Relaxed structures from a DFT study of interstitial O in amorphous In-Zn oxide (In:Zn = 5:1)

They can include metastable forms and reference structures, such as a clean host or a free molecule. Learned potentials proposed many of the starting structures, and made any amorphous part.

A periodic cell (In60O103Zn12), relaxed in r2SCAN:
175
Lattice="13.3101 0 0 0 13.3101 0 0 0 13.3101" pbc="T T T"
O 4.36 7.213 0
O 1.897 4.687 0.059
O 12.545 5.508 0.058
O 11.037 9.225 0.139
O 12.071 12.621 0.141
In 2.582 8.712 0.264
In 12.746 10.46 0.403
O 6.638 0.338 0.495
In 5.622 2.247 0.545
In 9.814 2.475 0.527
O 2.883 12.612 0.525
In 7.954 5.125 0.75
Zn 11.186 6.932 0.751
O 8.012 8.795 0.844
O 0.284 1.913 0.922
O 3.507 2.242 0.915
In 5.762 8.574 0.899
O 9.647 11.93 0.918
In 0.008 3.948 1.205
In 3.577 5.557 1.16
O 7.7 3.108 1.316
O 1.151 9.967 1.43
In 2.01 0.938 1.509
O 4 9.518 1.651
O 9.491 6.125 1.788
In 9.555 10.064 1.765
O 11.201 3.455 1.881
O 6.634 6.201 1.941
In 8.03 13.008 1.858
O 2.478 7.266 1.976
O 9.849 1.018 2.126
In 2.962 11.276 2.106
In 11.359 12.8 2.088
O 11.819 10.774 2.389
O 12.011 6.782 2.624
O 5.443 1.961 2.731
In 8.068 7.603 2.735
O 7.766 11.126 2.669
O 1.226 12.485 2.724
O 0.925 4.737 2.917
O 4.178 4.889 3.003
O 6.078 8.623 3.023
In 0.788 6.835 3.117
In 10.699 5.036 3.194
O 9.691 8.758 3.309
In 7.472 2.727 3.37
O 1.979 1.905 3.498
In 0.326 10.458 3.495
O 4.504 11.903 3.478
In 3.81 2.973 3.595
O 7.553 0.67 3.736
In 3.758 8.36 3.668
O 12.117 0.415 3.801
In 10.854 2.107 3.768
In 5.996 5.615 3.846
O 2.378 10.067 3.895
In 6.3 10.537 3.994
In 5.423 0.316 4.099
O 9.263 3.522 4.128
In 11.273 7.993 4.38
O 13.267 8.535 4.367
In 0.817 0.201 4.489
O 12.018 3.735 4.478
O 7.625 6.784 4.631
In 0.778 3.623 4.697
O 6.318 3.783 4.713
O 2.231 6.989 4.706
O 10.619 6.062 5.04
O 4.852 6.905 4.994
O 9.693 11.743 5.053
O 4.729 9.655 5.275
O 13.121 11.586 5.284
O 4.577 1.718 5.422
In 3.327 11.195 5.443
O 6.367 12.286 5.442
O 10.102 1.154 5.538
O 2.78 3.758 5.456
O 2.465 13.037 5.647
In 8.297 13.269 5.655
Zn 6.252 8.021 5.774
In 11.371 12.687 5.806
O 7.258 9.708 5.862
O 0.551 1.861 5.951
In 3.523 5.628 6.061
O 10.081 8.411 6.123
Zn 9.293 2.984 6.179
Zn 11.667 4.855 6.196
In 8.914 6.564 6.243
In 1.461 8.082 6.269
In 2.663 1.688 6.381
O 0.27 5.218 6.366
In 9.205 10.3 6.455
In 5.909 2.861 6.628
O 7.725 1.793 6.688
O 1.93 10.107 6.728
Zn 13.229 10.453 6.991
O 8.398 4.691 7.093
O 10.993 3.372 7.249
O 5.106 4.677 7.208
In 6.212 11.009 7.194
O 12.975 8.3 7.25
Zn 12.421 1.929 7.431
O 2.942 7.053 7.398
O 7.203 7.294 7.429
O 11.29 10.72 7.503
O 4.315 11.811 7.543
O 8.159 11.966 7.497
O 11.899 0.089 7.678
O 0.565 5.032 7.823
O 10.99 6.37 8.094
In 10.987 8.607 8.073
O 3.152 1.419 8.297
In 6.531 5.551 8.478
O 9.065 9.442 8.516
Zn 7.76 1.377 8.635
O 5.82 1.751 8.645
In 2.532 10.931 8.563
In 9.827 4.615 8.683
In 13.071 6.756 8.832
In 4.589 0.046 8.999
O 0.429 10.888 9.005
O 0.188 2.113 9.079
In 11.946 12.016 9.249
In 7.328 8.395 9.262
O 6.565 10.356 9.257
Zn 13.05 3.866 9.388
In 3.458 7.491 9.359
O 3.821 9.55 9.369
O 8.67 2.875 9.603
O 1.389 7.841 9.564
In 8.533 11.355 9.573
O 8.342 5.702 9.782
O 5.619 7.169 9.775
O 8.525 0.167 9.904
In 1.883 1.355 9.927
O 2.771 12.522 9.948
O 11.146 3.753 10.047
O 12.007 8.442 9.983
O 5.817 4.449 10.142
Zn 4.991 2.719 10.208
O 13.159 5.41 10.542
In 10.203 1.835 10.617
O 10.566 10.945 10.579
In 0.604 9.323 10.687
O 5.521 12.566 10.704
O 11.529 0.207 10.779
O 3.244 2.593 10.882
O 3.146 6.101 10.911
In 4.907 10.509 10.896
In 7.606 3.906 11.126
O 8.513 8.592 11.062
In 10.589 8.849 11.422
Zn 8.609 6.685 11.476
In 7.178 0.198 11.739
In 5.088 5.919 11.658
O 1.286 0.621 11.767
O 6.377 2.22 11.757
In 11.312 4.815 11.846
O 0.213 10.962 11.849
O 8.213 11.557 11.764
In 1.265 6.082 11.903
O 3.025 10.159 11.976
In 2.107 12.026 11.989
O 10.438 6.774 12.137
In 10.207 12.353 12.193
O 7.114 5.805 12.297
O 9.237 0.984 12.399
O 11.466 2.627 12.398
O 5.917 9.523 12.363
In 12.771 1.039 12.465
O 9.242 4.124 12.539
O 0.931 8.048 12.456
Zn 7.78 9.822 12.458
Zn 3.09 3.269 12.619
O 4.801 4.323 13.164

A periodic cell (In60O103Zn12), relaxed in HSE06:
175
Lattice="13.3101 0 0 0 13.3101 0 0 0 13.3101" pbc="T T T"
O 4.37 7.23 0.021
O 10.939 9.522 0.01
O 1.915 4.726 0.064
O 12.522 5.426 0.072
O 12.048 12.656 0.145
In 2.559 8.731 0.28
In 12.735 10.529 0.396
O 6.644 0.337 0.491
In 5.626 2.228 0.545
In 9.825 2.462 0.532
O 2.853 12.612 0.523
O 3.537 2.203 0.848
In 7.932 5.091 0.761
Zn 11.148 6.716 0.798
O 7.984 8.799 0.838
O 0.341 1.938 0.87
In 5.735 8.634 0.895
O 9.622 11.969 0.945
In 0.024 3.935 1.236
In 3.589 5.581 1.163
O 7.687 3.09 1.329
O 1.123 9.985 1.415
In 2.035 0.953 1.507
O 3.97 9.534 1.66
In 9.516 10.08 1.72
O 9.469 6.055 1.818
O 11.209 3.428 1.903
In 8.011 13.012 1.869
O 6.65 6.167 1.966
O 2.472 7.276 2.01
O 9.837 1.029 2.141
In 2.947 11.294 2.109
In 11.327 12.805 2.09
O 11.824 10.802 2.383
O 12.002 6.717 2.638
O 5.424 1.95 2.742
In 8.046 7.601 2.712
O 7.739 11.133 2.672
O 1.24 12.51 2.718
O 0.908 4.739 2.946
O 4.18 4.879 2.99
O 6.069 8.628 3
In 0.781 6.835 3.149
In 10.688 4.987 3.231
O 9.698 8.732 3.221
In 7.465 2.717 3.374
O 2.006 1.923 3.484
In 0.306 10.453 3.484
O 4.504 11.91 3.473
In 3.826 2.985 3.627
O 7.538 0.671 3.742
In 3.725 8.367 3.665
O 12.116 0.408 3.792
In 10.852 2.085 3.783
In 5.987 5.615 3.849
O 2.351 10.084 3.886
In 6.28 10.537 3.99
In 5.413 0.314 4.109
O 9.259 3.489 4.141
In 11.239 7.974 4.339
O 13.216 8.532 4.314
In 0.82 0.197 4.475
O 12.023 3.706 4.497
O 7.61 6.806 4.623
In 0.786 3.619 4.713
O 6.317 3.784 4.702
O 2.211 7.018 4.742
O 10.603 6.052 5.045
O 4.835 6.895 4.984
O 9.682 11.731 5.079
O 4.701 9.647 5.226
O 13.127 11.592 5.271
O 4.584 1.724 5.432
In 3.315 11.185 5.43
O 6.366 12.291 5.44
O 10.101 1.125 5.54
O 2.788 3.769 5.473
O 2.483 13.035 5.609
In 8.295 13.265 5.654
Zn 6.241 8.021 5.764
In 11.369 12.66 5.799
O 0.579 1.847 5.932
O 7.227 9.722 5.875
In 3.545 5.626 6.084
O 10.068 8.403 6.098
Zn 9.301 2.968 6.194
Zn 11.662 4.847 6.2
In 8.893 6.564 6.225
In 1.497 8.077 6.332
In 2.672 1.666 6.375
O 0.262 5.188 6.395
In 9.188 10.286 6.46
In 5.918 2.863 6.625
O 7.721 1.792 6.693
O 1.949 10.105 6.741
Zn 13.238 10.455 6.987
O 8.425 4.708 7.103
O 5.146 4.68 7.21
In 6.226 11.042 7.204
O 10.995 3.364 7.262
O 12.997 8.294 7.254
Zn 12.437 1.902 7.432
O 2.983 7.047 7.421
O 7.205 7.289 7.432
O 11.299 10.701 7.485
O 8.163 11.967 7.495
O 4.327 11.807 7.552
O 11.917 0.061 7.657
O 0.559 5.066 7.819
In 10.995 8.604 8.043
O 11.01 6.384 8.127
O 3.134 1.374 8.284
In 6.546 5.561 8.501
O 9.074 9.436 8.499
O 5.799 1.751 8.644
In 2.539 10.936 8.572
Zn 7.743 1.395 8.653
In 9.84 4.619 8.686
In 13.066 6.768 8.856
In 4.587 0.041 9.005
O 0.436 10.894 9.005
O 0.216 2.135 9.058
In 7.333 8.413 9.243
In 11.945 12.012 9.237
O 6.579 10.363 9.25
Zn 13.054 3.884 9.37
In 3.478 7.509 9.375
O 3.813 9.561 9.398
O 8.694 2.865 9.624
O 1.397 7.845 9.569
In 8.534 11.368 9.57
O 8.363 5.672 9.799
O 5.644 7.18 9.777
O 8.481 0.161 9.913
In 1.889 1.369 9.92
O 12.003 8.462 9.977
O 2.79 12.51 9.952
O 11.154 3.764 10.052
Zn 4.997 2.737 10.217
O 5.841 4.46 10.157
O 10.543 10.979 10.523
In 10.205 1.829 10.642
O 13.183 5.418 10.556
In 0.598 9.317 10.689
O 5.522 12.568 10.705
O 11.518 0.206 10.77
O 3.234 2.616 10.864
O 3.193 6.117 10.905
In 4.895 10.531 10.911
O 8.524 8.568 11.037
In 7.622 3.898 11.133
In 10.583 8.869 11.397
Zn 8.639 6.671 11.484
In 7.184 0.191 11.742
O 1.253 0.594 11.712
In 5.117 5.929 11.678
O 6.39 2.223 11.766
In 11.321 4.8 11.837
O 0.237 10.952 11.847
O 8.224 11.549 11.765
In 1.321 6.081 11.872
O 3.042 10.18 12.008
In 2.11 12.029 11.983
O 10.469 6.791 12.181
In 10.204 12.329 12.2
O 7.138 5.794 12.308
O 9.245 0.972 12.404
O 11.457 2.608 12.394
O 0.97 8.026 12.437
O 5.909 9.548 12.361
Zn 7.776 9.798 12.422
In 12.772 1.04 12.455
Zn 3.105 3.296 12.612
O 9.248 4.113 12.556
O 4.804 4.348 13.168

A periodic cell (In60O103Zn12, charge -1, net moment 1 μB), relaxed in r2SCAN:
175
Lattice="13.3101 0 0 0 13.3101 0 0 0 13.3101" pbc="T T T"
O 4.324 7.143 0.04
O 12.52 5.493 0.064
O 11.013 9.374 0.097
O 12.078 12.609 0.11
In 2.527 8.642 0.277
In 12.788 10.474 0.385
O 6.665 0.353 0.516
In 5.611 2.249 0.538
In 9.825 2.491 0.548
O 2.921 12.594 0.534
In 7.952 5.159 0.769
Zn 11.172 6.821 0.832
O 3.507 2.194 0.852
O 8.039 8.804 0.905
O 9.666 11.969 0.924
O 0.236 1.795 0.985
In 5.762 8.425 0.973
In 13.287 3.857 1.125
In 3.395 5.456 1.131
O 7.692 3.146 1.326
O 1.19 9.999 1.427
In 2.038 0.917 1.528
O 2.026 7.005 1.551
O 3.954 9.314 1.779
In 9.627 10.096 1.778
O 11.204 3.464 1.921
O 9.49 6.08 1.856
O 6.661 6.336 1.931
In 8.056 13.02 1.881
O 9.869 1.035 2.143
In 3.028 11.234 2.087
In 11.409 12.837 2.063
O 11.866 10.814 2.38
O 5.445 1.986 2.717
O 1.074 4.595 2.728
O 12.002 6.725 2.672
O 7.884 11.148 2.726
O 1.258 12.498 2.723
In 8.163 7.644 2.795
O 4.205 4.966 2.98
O 6.144 8.668 3.128
In 0.79 6.675 3.194
In 10.722 5.025 3.297
O 9.826 8.753 3.288
O 4.677 11.898 3.282
In 7.465 2.744 3.373
O 2.076 1.908 3.506
In 0.368 10.48 3.49
In 3.88 3.043 3.627
O 7.544 0.695 3.745
O 12.135 0.416 3.815
In 10.868 2.103 3.789
In 6.037 5.691 3.825
In 3.929 8.523 3.854
O 2.434 10.176 3.913
In 6.358 10.616 3.999
In 5.389 0.322 4.082
O 9.262 3.522 4.144
In 11.348 7.949 4.449
O 0.009 8.566 4.353
In 0.847 0.235 4.474
O 12.067 3.695 4.513
O 2.468 7.147 4.531
In 0.848 3.671 4.574
O 6.274 3.83 4.672
O 7.772 6.73 4.667
O 5.008 6.958 5.111
O 9.707 11.796 5.063
O 10.74 6.017 5.167
O 0.361 5.806 5.302
O 13.174 11.609 5.306
O 4.622 1.757 5.423
O 2.817 3.81 5.449
O 4.777 9.828 5.389
O 6.354 12.331 5.456
O 10.119 1.175 5.563
In 3.23 11.19 5.573
O 2.554 13.096 5.557
In 8.296 13.299 5.664
Zn 6.511 7.971 5.789
O 7.299 9.728 5.846
In 11.407 12.703 5.813
O 0.6 1.927 5.922
In 3.611 5.663 6.032
In 1.292 7.859 6.149
O 10.084 8.47 6.098
Zn 9.327 3.023 6.169
Zn 12.103 4.921 6.231
In 2.699 1.734 6.356
In 9.069 6.527 6.376
In 9.213 10.352 6.452
In 5.963 2.892 6.622
O 7.751 1.812 6.696
O 1.901 9.967 6.759
Zn 13.229 10.386 6.976
O 8.336 4.64 7.128
O 11.029 3.473 7.157
O 5.117 4.671 7.234
O 12.864 8.28 7.216
In 6.162 10.987 7.154
Zn 12.454 2 7.402
O 2.776 6.917 7.389
O 7.3 7.272 7.492
O 11.276 10.773 7.488
O 8.11 11.988 7.498
O 4.262 11.763 7.59
O 11.936 0.15 7.67
O 13.243 4.994 7.804
O 10.654 6.5 8.117
In 10.917 8.666 8.088
O 3.104 1.315 8.261
In 6.546 5.538 8.508
O 9.011 9.499 8.52
Zn 7.745 1.35 8.638
O 5.802 1.694 8.626
In 2.497 10.829 8.601
In 9.81 4.586 8.677
In 12.981 6.772 8.835
O 0.382 10.879 8.982
In 4.558 13.308 9.036
O 0.181 2.159 9.092
In 11.926 12.05 9.223
In 3.37 7.44 9.338
In 7.285 8.412 9.281
O 6.506 10.358 9.257
Zn 13.012 3.911 9.414
O 1.318 7.888 9.471
O 3.78 9.487 9.46
O 8.649 2.843 9.61
In 8.485 11.357 9.579
O 5.573 7.146 9.752
O 8.495 0.15 9.932
In 1.851 1.309 9.896
O 8.327 5.624 9.855
O 11.936 8.434 9.981
O 2.741 12.457 9.96
O 11.104 3.736 10.066
Zn 5.027 2.681 10.182
O 5.785 4.438 10.164
In 10.185 1.834 10.642
O 13.066 5.471 10.587
In 0.518 9.327 10.649
O 10.553 10.96 10.557
O 11.524 0.222 10.772
O 3.28 2.492 10.812
O 5.495 12.532 10.755
O 3.055 6.131 10.952
In 4.902 10.453 10.97
In 7.594 3.905 11.142
O 8.471 8.591 11.074
In 10.545 8.858 11.446
Zn 8.569 6.688 11.495
In 5.021 5.901 11.675
In 7.171 0.178 11.763
O 1.304 0.625 11.77
O 6.385 2.207 11.762
In 11.267 4.839 11.844
O 0.244 10.986 11.824
O 8.2 11.531 11.787
In 1.156 6.097 12.009
In 2.134 12.012 12.009
O 3.084 10.159 12.11
O 10.39 6.8 12.219
In 10.208 12.332 12.195
O 7.072 5.799 12.325
O 9.255 0.988 12.416
O 11.503 2.652 12.441
O 0.838 8.109 12.387
In 12.778 1.027 12.454
Zn 3.076 3.174 12.534
O 5.909 9.457 12.451
Zn 7.762 9.813 12.532
O 9.238 4.13 12.559
O 4.732 4.295 13.154
O 1.798 4.495 13.215

A periodic cell (In60O103Zn12, charge -1, net moment 1 μB), relaxed in HSE06:
175
Lattice="13.3101 0 0 0 13.3101 0 0 0 13.3101" pbc="T T T"
O 4.401 7.168 0.037
O 12.541 5.438 0.068
O 12.052 12.651 0.138
In 2.51 8.693 0.237
In 12.759 10.524 0.413
O 6.682 0.334 0.501
In 5.633 2.208 0.537
In 9.85 2.474 0.549
O 2.874 12.559 0.525
O 3.559 2.102 0.743
In 7.941 5.115 0.794
Zn 11.147 6.699 0.845
O 0.317 1.842 0.921
O 7.988 8.791 0.9
In 5.74 8.511 0.968
O 9.645 11.989 0.952
In 3.493 5.493 1.097
In 0.022 3.865 1.187
O 7.679 3.115 1.337
O 2.041 6.992 1.421
O 1.144 9.974 1.441
In 2.074 0.925 1.516
In 9.549 10.099 1.732
O 3.904 9.334 1.766
O 11.23 3.442 1.927
O 9.486 6.027 1.873
In 8.036 13.021 1.892
O 6.676 6.268 1.981
In 3.007 11.252 2.11
In 11.359 12.828 2.084
O 9.857 1.045 2.156
O 11.862 10.826 2.394
O 5.419 1.974 2.727
O 12.011 6.719 2.659
O 7.841 11.145 2.719
O 1.271 12.523 2.712
In 8.129 7.61 2.784
O 0.949 4.694 2.85
O 4.187 4.951 2.96
In 0.803 6.801 3.046
O 6.096 8.661 3.109
O 9.797 8.725 3.193
In 10.735 4.983 3.308
O 4.681 11.904 3.271
In 7.456 2.734 3.379
O 2.087 1.949 3.465
In 0.35 10.488 3.502
O 7.524 0.689 3.747
In 3.892 3.051 3.666
O 12.141 0.415 3.799
In 10.873 2.094 3.808
In 3.9 8.537 3.838
In 5.994 5.688 3.852
O 2.407 10.204 3.923
In 6.339 10.608 4.01
In 5.377 0.316 4.094
O 9.252 3.488 4.153
O 13.273 8.543 4.328
In 0.855 0.253 4.448
O 2.386 7.212 4.448
In 11.292 7.961 4.385
O 12.043 3.69 4.559
In 0.816 3.698 4.663
O 6.257 3.821 4.664
O 7.71 6.764 4.679
O 10.681 6.046 5.104
O 4.929 6.926 5.126
O 9.704 11.763 5.082
O 4.749 9.81 5.345
O 13.181 11.617 5.298
O 4.633 1.756 5.44
O 10.113 1.122 5.538
O 2.824 3.802 5.472
O 6.353 12.322 5.454
O 2.585 13.102 5.489
O 0.496 5.726 5.62
In 3.23 11.191 5.586
In 8.297 13.272 5.653
Zn 6.435 7.98 5.805
In 11.405 12.674 5.798
O 0.623 1.909 5.909
O 7.268 9.733 5.873
O 10.082 8.481 6.048
In 3.609 5.619 6.131
In 1.327 7.895 6.129
Zn 9.317 2.965 6.188
In 2.709 1.705 6.35
Zn 11.891 4.963 6.321
In 9.008 6.515 6.357
In 9.21 10.328 6.471
In 5.987 2.89 6.625
O 7.741 1.774 6.703
O 1.908 9.982 6.768
Zn 13.233 10.397 7.005
O 10.953 3.395 7.232
O 8.256 4.622 7.151
O 12.918 8.266 7.239
In 6.192 11.017 7.181
O 5.125 4.642 7.271
Zn 12.423 1.972 7.42
O 2.786 6.94 7.417
O 7.251 7.27 7.495
O 11.294 10.726 7.492
O 8.136 11.972 7.494
O 11.944 0.109 7.648
O 4.279 11.751 7.579
O 13.224 5.131 7.782
O 10.496 6.461 7.975
In 10.937 8.575 8.032
O 3.074 1.258 8.248
In 6.573 5.521 8.523
O 9.054 9.461 8.519
O 5.784 1.68 8.632
In 2.51 10.777 8.631
Zn 7.734 1.348 8.664
In 9.773 4.559 8.675
In 13.218 6.848 8.877
O 0.395 10.901 9.014
In 4.545 13.294 9.031
O 0.196 2.216 9.056
In 11.919 12.039 9.209
In 7.309 8.412 9.263
O 6.566 10.361 9.259
Zn 13.017 3.974 9.365
In 3.445 7.482 9.368
O 3.901 9.509 9.414
O 1.44 8.086 9.458
In 8.517 11.347 9.576
O 8.676 2.815 9.654
O 5.612 7.14 9.776
O 8.465 0.12 9.934
In 1.84 1.356 9.874
O 8.341 5.594 9.883
O 11.958 8.399 9.951
O 2.774 12.414 9.959
O 11.119 3.794 10.069
Zn 5.036 2.686 10.192
O 5.816 4.436 10.181
O 10.559 10.969 10.529
O 13.154 5.515 10.588
In 10.226 1.851 10.671
In 0.49 9.368 10.691
O 5.504 12.543 10.743
O 11.521 0.216 10.763
O 3.259 2.544 10.772
O 3.082 6.186 10.976
In 4.908 10.498 10.965
O 8.488 8.558 11.064
In 7.612 3.887 11.166
In 10.556 8.86 11.402
Zn 8.601 6.661 11.515
O 1.271 0.602 11.693
In 5.061 5.903 11.672
In 7.194 0.164 11.754
O 6.403 2.196 11.77
In 11.302 4.839 11.837
O 8.233 11.52 11.79
O 0.243 11.004 11.872
O 3.054 10.151 12.046
In 2.13 12.022 11.985
In 1.192 6.087 12.072
O 10.435 6.808 12.235
In 10.216 12.314 12.204
O 7.103 5.773 12.347
O 9.275 0.977 12.415
O 11.5 2.628 12.416
O 0.836 8.1 12.364
In 12.789 1.024 12.455
Zn 3.095 3.188 12.522
O 5.89 9.559 12.476
Zn 7.758 9.788 12.487
O 9.259 4.119 12.586
O 4.75 4.302 13.135
O 1.844 4.507 13.278
O 10.939 9.567 13.303

A periodic cell (In60O103Zn12, charge -1, net moment 1 μB), relaxed in HSE06:
175
Lattice="13.3101 0 0 0 13.3101 0 0 0 13.3101" pbc="T T T"
O 4.368 7.167 0.038
O 12.511 5.439 0.071
O 12.053 12.646 0.127
In 2.512 8.676 0.271
In 12.761 10.53 0.4
O 6.674 0.34 0.509
In 5.625 2.22 0.546
O 2.88 12.575 0.526
In 9.848 2.483 0.556
O 3.544 2.137 0.785
In 7.942 5.125 0.793
O 0.309 1.833 0.912
Zn 11.148 6.698 0.854
O 8.003 8.798 0.903
In 5.748 8.491 0.963
O 9.647 11.991 0.95
In 0.008 3.858 1.137
In 3.457 5.496 1.122
O 7.684 3.126 1.346
O 1.154 10.002 1.426
In 2.063 0.926 1.52
O 2.092 7.037 1.567
In 9.568 10.103 1.741
O 3.932 9.351 1.766
O 9.486 6.029 1.881
In 8.04 13.025 1.889
O 11.232 3.438 1.959
O 6.678 6.291 1.971
In 3.014 11.255 2.101
In 11.365 12.841 2.075
O 9.856 1.05 2.157
O 11.865 10.838 2.385
O 5.431 1.974 2.731
O 12.008 6.708 2.681
O 7.847 11.152 2.721
O 1.282 12.522 2.725
O 1.003 4.629 2.768
In 8.142 7.624 2.785
O 4.204 4.949 2.971
In 0.793 6.726 3.132
O 6.115 8.669 3.106
O 9.819 8.727 3.202
In 10.737 4.999 3.321
O 4.662 11.909 3.302
In 7.476 2.732 3.382
O 2.087 1.94 3.483
In 0.357 10.487 3.485
O 7.53 0.689 3.75
In 3.897 3.048 3.656
O 12.149 0.432 3.791
In 10.885 2.108 3.81
In 6.021 5.682 3.844
In 3.918 8.533 3.821
O 2.414 10.185 3.916
In 6.344 10.611 4.008
In 5.386 0.324 4.1
O 9.271 3.497 4.166
O 13.287 8.571 4.335
In 11.314 7.963 4.407
In 0.855 0.236 4.467
O 2.439 7.189 4.515
In 0.85 3.653 4.586
O 12.078 3.716 4.592
O 6.284 3.821 4.665
O 7.744 6.754 4.674
O 10.726 6.034 5.145
O 4.967 6.937 5.104
O 9.701 11.76 5.085
O 0.623 5.866 5.305
O 4.755 9.809 5.346
O 13.173 11.622 5.289
O 4.629 1.767 5.437
O 10.112 1.121 5.527
O 2.816 3.812 5.462
O 6.354 12.323 5.455
O 2.578 13.103 5.52
In 3.25 11.202 5.558
In 8.295 13.268 5.656
Zn 6.464 7.976 5.798
In 11.399 12.679 5.788
O 0.62 1.906 5.909
O 7.273 9.736 5.869
In 3.6 5.655 6.079
In 1.351 7.966 6.139
O 10.084 8.475 6.057
Zn 9.296 2.954 6.196
Zn 11.867 4.865 6.336
In 2.707 1.719 6.356
In 9.026 6.514 6.371
In 9.21 10.327 6.475
In 5.981 2.904 6.623
O 7.728 1.769 6.703
O 1.908 10.016 6.761
Zn 13.223 10.414 6.998
O 8.257 4.622 7.149
O 5.116 4.664 7.247
O 12.911 8.26 7.224
In 6.189 11.013 7.179
O 10.918 3.343 7.26
Zn 12.432 1.946 7.428
O 2.79 6.957 7.398
O 7.262 7.27 7.493
O 11.29 10.719 7.497
O 8.129 11.974 7.497
O 11.948 0.086 7.645
O 4.284 11.762 7.583
O 13.167 5.081 7.744
O 10.488 6.472 8.021
In 10.934 8.588 8.045
O 3.079 1.281 8.256
In 6.553 5.53 8.52
O 9.044 9.471 8.519
O 5.778 1.693 8.635
In 2.509 10.823 8.618
Zn 7.723 1.348 8.665
In 9.753 4.554 8.686
In 13.156 6.799 8.83
O 0.396 10.885 9.009
In 4.547 13.305 9.036
O 0.179 2.187 9.079
In 11.917 12.028 9.217
Zn 12.972 3.954 9.328
In 3.435 7.477 9.343
In 7.307 8.411 9.264
O 6.547 10.355 9.256
O 3.842 9.514 9.435
O 1.4 7.978 9.483
In 8.502 11.348 9.581
O 8.652 2.814 9.66
O 5.605 7.151 9.764
O 8.451 0.121 9.94
In 1.839 1.351 9.884
O 8.32 5.595 9.885
O 11.952 8.396 9.955
O 2.766 12.438 9.959
O 11.092 3.779 10.079
Zn 5.022 2.695 10.194
O 5.803 4.442 10.182
O 10.549 10.969 10.532
O 13.121 5.494 10.575
In 10.207 1.85 10.675
In 0.503 9.331 10.677
O 5.498 12.536 10.746
O 11.507 0.216 10.762
O 3.256 2.531 10.797
O 3.105 6.154 10.93
In 4.9 10.484 10.971
O 8.488 8.563 11.061
In 7.598 3.891 11.171
In 10.556 8.857 11.407
Zn 8.592 6.666 11.512
O 1.264 0.588 11.7
In 5.054 5.905 11.681
In 7.179 0.168 11.759
O 6.389 2.201 11.78
In 11.295 4.85 11.828
O 8.221 11.523 11.793
O 0.248 10.975 11.851
In 1.221 6.084 11.971
In 2.128 12.013 11.991
O 3.071 10.159 12.082
O 10.421 6.811 12.237
In 10.205 12.317 12.202
O 9.266 0.981 12.421
In 12.78 1.022 12.441
O 11.498 2.633 12.433
O 7.094 5.782 12.35
O 0.873 8.075 12.373
Zn 3.096 3.201 12.537
O 5.899 9.518 12.458
Zn 7.762 9.788 12.492
O 9.249 4.121 12.588
O 4.743 4.312 13.155
O 1.838 4.546 13.242
O 10.946 9.562 13.307
